Relaxed structures from a DFT study of a Si dangling bond (backed by three Si) near the interface of HfO2/nitrided SiO2 on Si(001)

They can include metastable forms and reference structures, such as a clean host or a free molecule. Learned potentials proposed many of the starting structures, and made any amorphous part.

A periodic cell (H3Hf33N8O122Si124, charge -1), relaxed in r2SCAN:
290
Lattice="10.8885 0 0 0 10.8885 0 0.129 1.8907 38.3862" pbc="T T T"
O 0.241 6.095 0.002
O 2.254 8.208 0.067
Si 4.637 10.471 0.171
Si 6.441 1.162 0.272
Si 1.692 2.188 0.278
Si 6.997 7.478 0.35
Si 9.151 9.755 0.336
Si 9.961 4.972 0.366
Si 3.851 4.424 0.509
Si 1.221 7.142 0.825
Si 2.885 0.514 1.485
Si 5.546 3.11 1.479
Si 0.064 3.246 1.64
Si 8.233 5.954 1.646
Si 5.441 8.748 1.602
Si 8.099 0.408 1.752
Si 10.773 8.74 1.772
Si 2.739 5.851 1.993
Si 6.848 4.523 2.913
Si 1.433 10.114 2.918
Si 9.549 1.849 2.954
Si 4.114 1.871 2.964
Si 9.472 7.324 3.127
Si 4.166 7.362 3.055
Si 6.793 9.927 3.121
Si 1.329 4.488 3.216
Si 0.066 0.533 4.335
Si 8.194 3.209 4.339
Si 5.532 5.934 4.344
Si 5.428 0.488 4.365
Si 2.736 8.713 4.35
Si 2.788 3.171 4.454
Si 10.866 5.947 4.455
Si 8.159 8.65 4.509
Si 6.821 1.847 5.703
Si 4.144 4.598 5.731
Si 1.396 7.33 5.733
Si 9.589 10.047 5.729
Si 1.396 1.834 5.792
Si 9.513 4.561 5.779
Si 6.825 7.266 5.821
Si 4.083 10.04 5.764
Si 8.197 0.505 7.072
Si 0.026 3.217 7.127
Si 5.483 3.213 7.087
Si 2.772 5.959 7.079
Si 0.027 8.672 7.099
Si 5.446 8.665 7.126
Si 2.74 0.479 7.161
Si 8.19 5.92 7.171
Si 4.115 1.876 8.482
Si 9.526 1.85 8.468
Si 1.411 4.603 8.458
Si 6.807 4.563 8.487
Si 4.103 7.295 8.485
Si 9.591 7.296 8.494
Si 1.364 10.001 8.488
Si 6.846 10.04 8.463
Si 5.489 0.524 9.841
Si 10.889 0.488 9.82
Si 8.187 3.234 9.828
Si 2.759 3.256 9.846
Si 5.451 5.916 9.849
Si 2.706 8.618 9.823
Si 8.196 8.65 9.821
Si 0.093 5.95 9.872
Si 1.349 1.891 11.147
Si 4.068 9.997 11.099
Si 6.812 1.949 11.222
Si 9.587 4.566 11.175
Si 6.853 7.256 11.176
Si 9.572 9.983 11.189
Si 4.083 4.619 11.279
Si 1.468 7.263 11.31
Si 5.369 8.571 12.428
Si 2.714 11.386 12.416
Si 8.208 11.422 12.442
Si 10.92 3.235 12.584
Si 8.271 5.923 12.553
Si 0.063 8.627 12.592
Si 5.454 3.32 12.661
Si 2.828 5.943 12.804
Si 6.709 10.067 13.552
Si 3.982 1.872 13.817
Si 9.54 1.8 13.886
Si 1.433 10.037 13.857
Si 6.879 4.7 14.043
Si 9.637 7.262 13.992
Si 1.358 4.561 14.096
Si 4.302 7.312 14.185
Si 7.828 8.491 14.739
Si 5.19 11.154 14.943
Si 8.369 3.333 15.206
Si 3.019 8.986 15.225
Si 0.21 11.51 15.2
Si 2.414 2.831 15.294
Si 6.488 6.702 15.357
Si 10.591 5.592 15.49
O 9.504 4.404 15.626
O 4.143 10.107 15.636
O 1.277 1.727 15.794
H 7.987 9.135 16.051
O 5.962 0.98 16.154
O 10.367 10.699 16.425
H 3.098 3.325 16.512
O 7.835 2.727 16.63
O 2.273 8.564 16.623
O 7.268 6.714 16.91
O 10.803 5.872 17.107
Si 7.001 1.488 17.241
O 7.996 11.156 17.593
Si 9.411 10.373 17.674
O 2.301 6.262 17.841
O 4.466 7.811 17.833
O 9.253 8.738 17.831
Si 2.834 7.781 17.934
Si 7.981 7.721 18.02
Si 0.879 5.685 18.399
O 6.068 2.002 18.459
O 6.823 8.75 18.486
O 1.41 4.158 18.798
O 4.219 3.948 18.877
O 10.107 11.011 19.002
Si 5.426 8.225 19.074
Si 5.649 3.295 19.307
O 8.299 6.729 19.319
N 2.403 8.333 19.454
N 6.899 4.337 19.593
Si 2.798 4.215 19.663
O 0.272 6.398 19.739
O 2.725 11.077 19.846
O 5.726 6.885 19.954
O 4.827 9.421 19.967
Si 7.028 5.927 20.079
Si 3.224 9.579 20.231
O 8.399 1.909 20.31
Si 9.592 11.756 20.329
O 2.792 5.517 20.593
O 2.851 2.885 20.687
O 0.089 1.695 20.904
O 5.49 2.688 20.926
O 9.792 4.231 21.1
Hf 1.811 7.284 21.203
O 9.409 10.604 21.437
Hf 7.745 3.535 21.451
Hf 9.753 6.339 21.495
O 10.781 8.266 21.597
Hf 1.941 11.539 21.586
Si 4.089 2.764 21.748
N 7.589 5.701 21.684
Si 10.611 3.037 21.875
N 2.693 9.442 21.867
O 8.339 8.222 21.97
Si 9.594 9.207 22.186
O 0.648 5.893 22.318
O 3.612 1.397 22.499
O 1.083 3.33 22.628
O 9.34 2.508 22.739
O 4.087 3.98 22.814
O 2.996 6.753 22.869
O 5.488 8.169 23.046
Hf 7.128 7.147 23.258
O 7.015 3.408 23.398
Hf 2.16 4.95 23.419
O 1.366 11.311 23.506
O 9.23 6.35 23.665
Hf 3.655 8.538 23.674
O 9.71 9.589 23.762
O 1.458 8.371 24.312
Hf 3.08 1.276 24.595
O 4.95 2.115 24.631
Hf 8.373 2.307 24.552
Hf 5.359 4.131 24.561
O 6.392 5.887 24.768
O 7.114 11.575 24.759
O 1.095 5.651 24.987
Hf 0.573 9.997 24.952
O 3.599 10.277 25.036
O 2.057 3.021 25.052
O 3.618 4.928 25.147
O 7.511 8.299 25.064
O 9.827 11.837 25.082
O 9.923 3.663 25.183
Hf 9.95 5.652 25.348
Hf 8.321 10.101 25.356
O 3.755 7.65 25.509
Hf 0.34 2.296 25.975
Hf 1.956 7.235 26.011
O 1.505 11.505 26.014
O 9.958 9.488 26.302
O 7.728 2.587 26.444
Hf 5.788 1.42 26.481
Hf 6.927 6.863 26.55
O 5.345 3.601 26.618
O 8.498 5.734 26.639
O 3.666 1.621 26.705
O 1.442 9.073 26.758
Hf 3.23 3.794 26.855
O 10.878 6.701 27.049
Hf 3.072 10.4 27.204
O 5.592 8.195 27.336
O 7.706 10.896 27.276
O 10.236 1.811 27.635
O 1.409 3.244 27.595
O 2.627 5.936 27.64
O 5.104 10.64 27.562
O 5.859 5.77 27.928
O 8.107 8.214 28.008
Hf 10.097 8.494 28.005
Hf 8.3 1.82 28.282
O 6.22 1.961 28.428
Hf 6.577 9.557 28.543
Hf 4.402 7.178 28.628
O 3.093 8.792 28.635
O 1.93 11.236 28.668
O 3.892 3.821 28.844
Hf 5.947 3.923 28.82
Hf 0.904 5.735 28.873
Hf 0.735 1.982 29.211
O 7.936 3.601 29.342
O 10.319 10.027 29.272
O 0.566 7.674 29.364
O 10.718 4.078 29.531
O 5.617 8.322 29.842
Hf 1.542 9.605 29.946
O 9.54 1.703 29.984
O 4.649 6.056 30.331
O 7.368 10.5 30.267
O 2.069 5.678 30.366
O 2.004 2.882 30.61
Hf 3.432 4.381 30.811
O 5.529 3.588 30.89
Hf 9.32 3.685 30.93
O 0.86 11.613 30.942
O 8.829 5.587 31.123
O 3.044 9.821 31.149
Hf 9.742 10.922 31.219
Hf 5.479 7.475 31.741
O 0.204 9.284 31.656
Si 6.708 10.675 31.852
N 5.56 11.965 32.067
Si 6.049 2.675 32.16
O 7.733 2.779 32.306
O 0.162 4.13 32.347
Hf 1.199 2.279 32.416
N 5.728 9.39 32.382
Si 8.486 6.397 32.488
O 9.131 7.905 32.505
N 10.119 1.75 32.585
O 6.909 6.492 32.622
O 0.562 6.686 32.614
Si 10.727 8.142 32.733
Hf 4.004 10.476 32.659
N 8.181 10.986 32.651
O 3.088 3.869 32.816
O 4.003 6.946 32.899
Si 8.595 12.489 33.298
Si 10.896 5.365 33.388
O 5.579 3.465 33.495
O 2.614 12.051 33.486
O 9.295 5.59 33.659
O 2.909 9.476 33.965
Si 4.144 3.885 34.086
O 0.31 8.662 34.181
Si 3.968 6.808 34.507
O 1.057 2.534 34.825
O 0.717 5.054 34.807
Si 1.816 8.645 34.799
O 8.285 1.881 34.87
O 4.239 5.265 34.877
Si 2.506 1.754 35.022
O 2.475 7.18 35.015
O 3.688 2.811 35.205
O 5.145 7.69 35.213
Si 0.442 3.779 35.775
O 9.742 3.686 35.962
O 1.614 9.299 36.239
Si 8.674 2.514 36.342
O 2.497 11.675 36.261
O 4.246 9.694 36.596
Si 5.132 8.339 36.702
Si 2.756 10.219 36.909
O 7.39 3.09 37.151
O 1.222 3.697 37.161
O 6.575 8.715 37.313
O 9.557 12.377 37.259
H 9.584 6.349 37.451
O 4.426 7.246 37.641
O 2.899 5.251 38.284
O 8.246 10.466 38.267

A periodic cell (H3Hf33N8O122Si124, net moment 1 μB), relaxed in r2SCAN:
290
Lattice="10.8885 0 0 0 10.8885 0 0.129 1.8907 38.3862" pbc="T T T"
O 2.247 8.241 0.057
Si 6.508 1.235 0.267
Si 1.665 2.234 0.263
Si 9.967 4.985 0.346
Si 7.027 7.459 0.337
Si 9.155 9.761 0.331
Si 3.851 4.44 0.497
Si 4.701 10.553 0.47
Si 1.222 7.16 0.803
Si 2.795 0.554 1.518
Si 5.539 3.134 1.486
Si 0.055 3.268 1.643
Si 8.246 5.95 1.646
Si 5.469 8.67 1.645
Si 8.112 0.41 1.76
Si 10.765 8.736 1.768
Si 2.726 5.855 1.978
Si 6.858 4.529 2.92
Si 1.405 10.097 2.944
Si 4.122 1.875 2.975
Si 9.55 1.864 2.962
Si 4.137 7.34 3.081
Si 9.472 7.323 3.13
Si 6.794 9.941 3.136
Si 1.325 4.499 3.216
Si 0.052 0.536 4.348
Si 5.422 0.488 4.386
Si 8.193 3.212 4.351
Si 5.528 5.926 4.354
Si 2.727 8.713 4.37
Si 2.776 3.171 4.454
Si 10.862 5.948 4.462
Si 8.153 8.643 4.512
Si 6.819 1.85 5.715
Si 4.139 4.589 5.735
Si 1.387 7.327 5.746
Si 9.576 10.047 5.736
Si 1.39 1.833 5.798
Si 9.511 4.564 5.788
Si 6.818 7.264 5.827
Si 4.076 10.038 5.779
Si 8.19 0.504 7.082
Si 5.478 3.212 7.098
Si 10.909 3.219 7.134
Si 2.766 5.953 7.085
Si 5.441 8.662 7.135
Si 10.905 8.672 7.107
Si 2.731 0.48 7.17
Si 8.185 5.921 7.178
Si 9.521 1.849 8.474
Si 4.108 1.876 8.491
Si 1.406 4.601 8.467
Si 6.802 4.564 8.493
Si 4.098 7.289 8.49
Si 9.585 7.295 8.503
Si 1.355 10.002 8.494
Si 6.841 10.037 8.471
Si 5.482 0.522 9.846
Si 10.883 0.488 9.827
Si 8.182 3.234 9.832
Si 2.697 8.614 9.824
Si 8.191 8.649 9.83
Si 2.754 3.256 9.854
Si 0.087 5.949 9.879
Si 5.447 5.915 9.856
Si 4.061 9.993 11.099
Si 1.342 1.891 11.153
Si 6.807 1.948 11.224
Si 9.582 4.564 11.181
Si 6.849 7.253 11.183
Si 9.568 9.982 11.195
Si 4.078 4.619 11.284
Si 1.463 7.262 11.316
Si 5.361 8.568 12.43
Si 2.708 11.383 12.415
Si 8.203 11.422 12.444
Si 10.915 3.234 12.591
Si 8.267 5.92 12.559
Si 0.059 8.626 12.597
Si 5.449 3.318 12.664
Si 2.825 5.944 12.81
Si 6.702 10.066 13.547
Si 3.975 1.87 13.815
Si 9.535 1.797 13.889
Si 1.432 10.036 13.859
Si 6.874 4.696 14.047
Si 9.632 7.262 13.994
Si 1.355 4.561 14.1
Si 4.3 7.312 14.19
Si 7.822 8.492 14.736
Si 5.189 11.158 14.942
Si 8.364 3.329 15.212
Si 3.02 8.989 15.231
Si 0.205 11.507 15.203
Si 2.411 2.83 15.297
Si 6.487 6.7 15.358
Si 10.589 5.593 15.494
O 9.502 4.404 15.604
O 4.146 10.11 15.636
O 1.271 1.726 15.789
H 7.983 9.142 16.043
O 5.971 1.002 16.133
O 10.363 10.691 16.418
H 3.1 3.322 16.511
O 7.844 2.728 16.639
O 2.268 8.566 16.62
O 7.269 6.708 16.899
O 10.792 5.864 17.107
Si 7.002 1.488 17.242
O 7.99 11.147 17.579
Si 9.406 10.368 17.672
O 2.29 6.261 17.824
O 4.461 7.803 17.823
O 9.247 8.732 17.819
Si 2.828 7.775 17.931
Si 7.978 7.714 18.021
Si 0.875 5.679 18.398
O 6.063 1.993 18.455
O 6.816 8.741 18.473
O 1.41 4.152 18.787
O 4.217 3.938 18.869
O 10.101 11.011 18.993
Si 5.42 8.216 19.066
Si 5.646 3.287 19.306
O 8.294 6.72 19.313
N 2.398 8.327 19.448
N 6.899 4.327 19.589
Si 2.796 4.208 19.656
O 0.267 6.39 19.735
O 2.721 11.071 19.838
O 5.722 6.875 19.943
O 4.823 9.414 19.957
Si 7.024 5.917 20.076
Si 3.221 9.574 20.224
O 8.395 1.904 20.306
Si 9.589 11.752 20.325
O 2.791 5.514 20.579
O 2.846 2.881 20.682
O 0.085 1.688 20.902
O 5.487 2.682 20.923
O 9.789 4.223 21.105
Hf 1.81 7.277 21.198
O 9.404 10.593 21.424
Hf 7.744 3.527 21.453
Hf 9.751 6.33 21.498
O 10.781 8.258 21.591
Hf 1.938 11.532 21.578
Si 4.085 2.758 21.742
N 7.584 5.693 21.68
Si 10.608 3.027 21.879
N 2.691 9.436 21.859
O 8.341 8.21 21.967
Si 9.593 9.199 22.177
O 0.649 5.886 22.316
O 3.608 1.392 22.494
O 1.082 3.322 22.629
O 9.338 2.497 22.743
O 4.083 3.975 22.808
O 2.996 6.747 22.863
O 5.489 8.166 23.037
Hf 7.125 7.14 23.252
O 7.017 3.403 23.403
Hf 2.156 4.945 23.416
O 1.363 11.309 23.499
O 9.23 6.338 23.661
Hf 3.656 8.534 23.662
O 9.711 9.588 23.752
O 1.454 8.366 24.303
Hf 5.355 4.126 24.549
Hf 3.072 1.274 24.587
O 4.945 2.112 24.626
Hf 8.375 2.307 24.562
O 6.388 5.88 24.764
O 7.112 11.572 24.757
Hf 0.575 9.995 24.943
O 1.094 5.644 24.987
O 3.589 10.275 25.027
O 2.046 3.014 25.06
O 3.614 4.916 25.146
O 7.516 8.288 25.058
O 9.828 11.833 25.085
O 9.923 3.657 25.193
Hf 9.95 5.648 25.349
Hf 8.323 10.093 25.337
O 3.754 7.646 25.496
Hf 0.332 2.287 25.992
Hf 1.955 7.237 25.996
O 1.502 11.501 26.012
O 9.958 9.487 26.292
Hf 5.796 1.413 26.469
O 7.739 2.551 26.469
Hf 6.931 6.851 26.542
O 5.348 3.592 26.615
O 8.498 5.719 26.638
O 3.666 1.618 26.7
Hf 3.225 3.772 26.843
O 1.445 9.074 26.752
O 10.877 6.713 27.043
Hf 3.071 10.401 27.192
O 5.59 8.182 27.317
O 7.717 10.873 27.265
O 5.108 10.629 27.53
O 1.411 3.227 27.605
O 2.639 5.945 27.636
O 10.229 1.796 27.66
O 5.857 5.762 27.925
O 8.112 8.204 28.001
Hf 10.098 8.507 27.998
Hf 8.299 1.76 28.309
O 6.219 1.938 28.429
Hf 6.574 9.546 28.515
Hf 4.399 7.172 28.61
O 3.102 8.799 28.629
O 1.935 11.241 28.668
O 3.887 3.806 28.844
Hf 5.935 3.904 28.787
Hf 0.921 5.765 28.858
Hf 0.744 1.975 29.221
O 7.934 3.607 29.29
O 10.325 10.044 29.273
O 0.579 7.694 29.353
O 10.697 4.145 29.488
O 5.626 8.314 29.822
Hf 1.553 9.6 29.934
O 9.566 1.74 30.047
O 7.344 10.544 30.213
O 4.623 6.069 30.332
O 2.061 5.672 30.375
O 1.968 2.899 30.624
Hf 9.269 3.789 30.82
Hf 3.429 4.378 30.801
O 5.574 3.611 30.881
O 0.891 11.599 30.953
O 8.788 5.67 31.104
O 3.046 9.807 31.154
Hf 9.777 10.91 31.251
O 0.215 9.248 31.642
Hf 5.459 7.49 31.718
Si 6.7 10.696 31.802
N 5.569 11.993 32.05
Si 6.1 2.694 32.147
O 7.801 2.766 32.301
N 5.725 9.41 32.341
Hf 1.182 2.232 32.435
O 10.957 4.056 32.351
Si 8.453 6.432 32.502
O 6.878 6.526 32.643
O 0.524 6.638 32.591
O 9.126 7.924 32.553
Hf 4.02 10.497 32.636
N 8.161 10.969 32.619
Si 10.734 8.115 32.724
O 3.13 3.892 32.816
N 10.203 12.44 32.756
O 3.983 6.995 32.899
Si 8.617 12.436 33.31
Si 10.842 5.324 33.362
O 5.636 3.485 33.489
O 2.657 12.068 33.513
O 9.249 5.577 33.649
O 2.957 9.498 33.987
Si 4.198 3.915 34.067
O 0.35 8.635 34.162
Si 3.985 6.836 34.499
O 0.691 5.043 34.779
Si 1.845 8.659 34.782
O 8.243 1.845 34.878
O 1.103 2.531 34.869
O 4.294 5.298 34.861
Si 2.57 1.786 35.036
O 2.503 7.2 35.053
O 3.744 2.855 35.211
O 5.152 7.735 35.212
Si 0.439 3.777 35.758
O 9.737 3.664 35.937
O 1.618 9.355 36.21
Si 8.671 2.498 36.314
O 2.627 11.734 36.312
Si 5.146 8.356 36.7
O 4.279 9.731 36.67
Si 2.765 10.237 36.897
O 7.387 3.088 37.139
O 1.189 3.736 37.168
O 6.597 8.711 37.311
O 9.553 12.384 37.263
H 9.585 6.354 37.438
O 4.448 7.259 37.643
O 2.907 5.258 38.276
O 8.243 10.477 38.271
O 0.373 8 38.367

A periodic cell (H3Hf33N8O122Si124, charge +1), relaxed in r2SCAN:
290
Lattice="10.8885 0 0 0 10.8885 0 0.129 1.8907 38.3862" pbc="T T T"
O 2.242 8.27 0.059
Si 1.636 2.275 0.244
Si 6.532 1.293 0.26
Si 9.952 5.008 0.33
Si 7.031 7.472 0.333
Si 9.148 9.78 0.324
Si 3.845 4.463 0.486
Si 4.719 10.648 0.704
Si 1.212 7.187 0.785
Si 2.697 0.552 1.504
Si 5.548 3.17 1.472
Si 0.039 3.292 1.637
Si 8.238 5.959 1.649
Si 5.468 8.67 1.681
Si 8.102 0.422 1.768
Si 10.748 8.748 1.771
Si 2.709 5.869 1.964
Si 4.175 1.818 2.927
Si 6.872 4.528 2.929
Si 9.557 1.864 2.958
Si 1.389 10.076 2.968
Si 4.129 7.323 3.09
Si 9.492 7.302 3.129
Si 1.341 4.485 3.204
Si 6.829 9.937 3.167
Si 0.043 0.53 4.359
Si 5.444 0.466 4.409
Si 2.784 3.131 4.429
Si 8.202 3.204 4.356
Si 5.532 5.913 4.356
Si 2.732 8.702 4.382
Si 10.883 5.924 4.465
Si 8.178 8.615 4.522
Si 6.829 1.848 5.724
Si 4.145 4.556 5.718
Si 1.389 7.315 5.75
Si 9.58 10.038 5.747
Si 1.397 1.819 5.795
Si 9.517 4.556 5.79
Si 6.819 7.252 5.829
Si 4.077 10.029 5.789
Si 8.19 0.492 7.09
Si 0.028 3.214 7.136
Si 5.484 3.205 7.106
Si 2.765 5.927 7.077
Si 5.447 8.651 7.14
Si 10.91 8.664 7.114
Si 2.734 0.471 7.178
Si 8.188 5.913 7.18
Si 9.533 1.834 8.472
Si 4.115 1.866 8.493
Si 1.413 4.587 8.472
Si 6.812 4.554 8.498
Si 4.106 7.263 8.482
Si 9.59 7.283 8.505
Si 1.363 9.988 8.5
Si 6.846 10.023 8.478
Si 5.488 0.51 9.85
Si 8.193 3.222 9.833
Si 2.704 8.592 9.82
Si 8.198 8.636 9.836
Si 10.89 11.364 9.832
Si 2.761 3.245 9.861
Si 0.092 5.938 9.885
Si 5.456 5.903 9.862
Si 4.067 9.976 11.094
Si 1.345 1.882 11.154
Si 6.814 1.937 11.223
Si 9.589 4.551 11.185
Si 6.856 7.242 11.188
Si 9.575 9.97 11.198
Si 4.084 4.611 11.287
Si 1.471 7.249 11.319
Si 5.366 8.559 12.433
Si 2.712 11.369 12.413
Si 8.211 11.413 12.445
Si 10.924 3.226 12.6
Si 8.27 5.907 12.567
Si 0.068 8.617 12.6
Si 5.455 3.307 12.665
Si 2.833 5.936 12.818
Si 6.708 10.058 13.543
Si 3.978 1.859 13.807
Si 9.541 1.786 13.889
Si 1.44 10.028 13.86
Si 9.639 7.252 13.993
Si 1.365 4.553 14.107
Si 6.875 4.683 14.051
Si 4.309 7.306 14.194
Si 7.831 8.486 14.732
Si 5.202 11.156 14.942
Si 8.367 3.316 15.219
Si 3.03 8.988 15.239
Si 0.209 11.495 15.21
Si 2.421 2.818 15.303
Si 6.497 6.693 15.362
Si 10.595 5.588 15.502
O 9.507 4.399 15.571
O 4.16 10.108 15.632
O 1.278 1.716 15.783
H 7.996 9.142 16.033
O 5.99 1.022 16.11
O 10.362 10.68 16.415
H 3.118 3.305 16.514
O 7.863 2.724 16.649
O 2.268 8.571 16.616
O 7.279 6.7 16.888
O 10.779 5.848 17.11
Si 7.008 1.486 17.247
O 7.987 11.135 17.565
Si 9.405 10.361 17.675
O 2.273 6.263 17.802
O 4.455 7.793 17.811
O 9.244 8.725 17.811
Si 2.822 7.771 17.931
Si 7.977 7.707 18.024
O 6.059 1.988 18.448
Si 0.872 5.674 18.403
O 6.807 8.732 18.453
O 1.413 4.148 18.776
O 4.215 3.929 18.858
O 10.1 11.013 18.986
Si 5.414 8.209 19.058
Si 5.644 3.283 19.305
O 8.29 6.714 19.308
N 2.393 8.325 19.443
N 6.898 4.322 19.581
Si 2.797 4.205 19.651
O 0.263 6.386 19.734
O 2.718 11.069 19.832
O 5.719 6.87 19.933
O 4.819 9.41 19.942
Si 7.019 5.91 20.075
Si 3.217 9.571 20.218
O 8.392 1.901 20.297
Si 9.587 11.75 20.324
O 2.793 5.521 20.556
O 2.844 2.883 20.679
O 0.082 1.683 20.901
O 5.483 2.679 20.919
O 9.787 4.219 21.107
Hf 1.809 7.272 21.201
O 9.399 10.583 21.412
Hf 7.744 3.523 21.453
Hf 9.748 6.325 21.51
O 10.781 8.252 21.592
Hf 1.936 11.527 21.576
Si 4.082 2.757 21.741
N 7.577 5.688 21.678
Si 10.606 3.022 21.88
N 2.69 9.432 21.854
O 8.342 8.202 21.964
Si 9.592 9.194 22.173
O 0.652 5.879 22.314
O 3.606 1.39 22.49
O 1.08 3.317 22.63
O 9.332 2.49 22.738
O 4.08 3.975 22.805
O 2.994 6.741 22.861
O 5.486 8.165 23.031
Hf 7.12 7.139 23.251
O 7.014 3.401 23.4
Hf 2.151 4.938 23.424
O 1.361 11.307 23.496
O 9.229 6.332 23.658
Hf 3.654 8.532 23.66
O 9.709 9.59 23.747
O 1.452 8.366 24.299
Hf 5.352 4.127 24.546
Hf 3.069 1.273 24.583
O 4.941 2.113 24.624
Hf 8.372 2.307 24.561
O 6.385 5.88 24.762
O 7.109 11.572 24.756
Hf 0.573 9.996 24.94
O 1.09 5.643 24.991
O 3.585 10.275 25.024
O 2.042 3.015 25.057
O 3.611 4.915 25.146
O 7.515 8.286 25.054
O 9.825 11.834 25.082
O 9.92 3.657 25.19
Hf 8.321 10.092 25.33
Hf 9.945 5.647 25.35
O 3.752 7.646 25.493
Hf 0.328 2.287 25.989
Hf 1.952 7.239 25.992
O 1.5 11.502 26.009
O 9.956 9.489 26.288
Hf 5.794 1.413 26.465
O 7.737 2.549 26.47
Hf 6.928 6.851 26.54
O 5.346 3.592 26.614
O 8.493 5.717 26.639
O 3.662 1.62 26.698
Hf 3.222 3.768 26.838
O 1.445 9.075 26.751
O 10.872 6.719 27.043
Hf 3.069 10.404 27.188
O 5.586 8.184 27.313
O 7.718 10.873 27.263
O 5.106 10.631 27.523
O 1.409 3.225 27.604
O 2.638 5.955 27.639
O 10.226 1.796 27.66
O 5.851 5.765 27.925
O 8.11 8.206 27.996
Hf 10.094 8.514 27.994
Hf 8.296 1.757 28.307
O 6.216 1.937 28.428
Hf 6.573 9.548 28.506
Hf 4.395 7.176 28.605
O 3.102 8.807 28.633
O 1.932 11.244 28.669
O 3.882 3.81 28.843
Hf 5.929 3.903 28.778
Hf 0.921 5.779 28.855
Hf 0.742 1.976 29.214
O 7.928 3.615 29.28
O 10.322 10.053 29.273
O 0.578 7.706 29.352
O 10.689 4.164 29.477
O 5.629 8.318 29.818
Hf 1.551 9.602 29.93
O 9.568 1.754 30.053
O 7.344 10.554 30.205
O 4.61 6.08 30.335
O 2.051 5.676 30.379
O 1.958 2.906 30.623
Hf 9.259 3.811 30.795
Hf 3.422 4.384 30.794
O 5.574 3.623 30.881
O 0.889 11.603 30.956
O 8.781 5.689 31.11
O 3.031 9.802 31.171
Hf 9.774 10.914 31.246
O 0.203 9.25 31.64
Hf 5.456 7.498 31.708
Si 6.697 10.704 31.789
N 5.565 12.002 32.043
Si 6.099 2.702 32.143
O 7.801 2.771 32.302
O 10.947 4.053 32.348
N 5.722 9.419 32.333
Hf 1.174 2.229 32.426
Si 8.443 6.442 32.512
O 0.517 6.645 32.595
O 9.12 7.932 32.581
Hf 4.024 10.508 32.63
N 8.155 10.972 32.613
O 6.868 6.536 32.654
Si 10.729 8.123 32.728
O 3.129 3.911 32.817
N 10.207 12.429 32.775
O 3.973 7.032 32.898
Si 8.614 12.437 33.297
Si 10.831 5.326 33.35
O 5.633 3.482 33.494
O 2.659 12.086 33.523
O 9.242 5.577 33.653
O 2.979 9.53 34.023
Si 4.199 3.936 34.06
O 0.363 8.651 34.161
Si 3.986 6.858 34.49
O 0.682 5.048 34.773
Si 1.854 8.678 34.781
O 8.232 1.841 34.876
O 1.092 2.527 34.895
O 4.311 5.323 34.851
Si 2.574 1.807 35.038
O 2.511 7.22 35.068
O 3.731 2.893 35.222
O 5.152 7.763 35.213
Si 0.425 3.786 35.745
O 9.723 3.676 35.943
O 1.62 9.373 36.218
Si 8.666 2.499 36.294
O 2.661 11.767 36.332
Si 5.142 8.379 36.695
O 4.291 9.763 36.71
Si 2.766 10.26 36.892
O 7.373 3.073 37.137
O 1.161 3.766 37.17
O 6.592 8.724 37.324
O 9.547 12.398 37.265
H 9.575 6.368 37.425
O 4.447 7.277 37.641
O 2.922 5.255 38.279
O 8.252 10.479 38.277
O 0.363 8.018 38.364
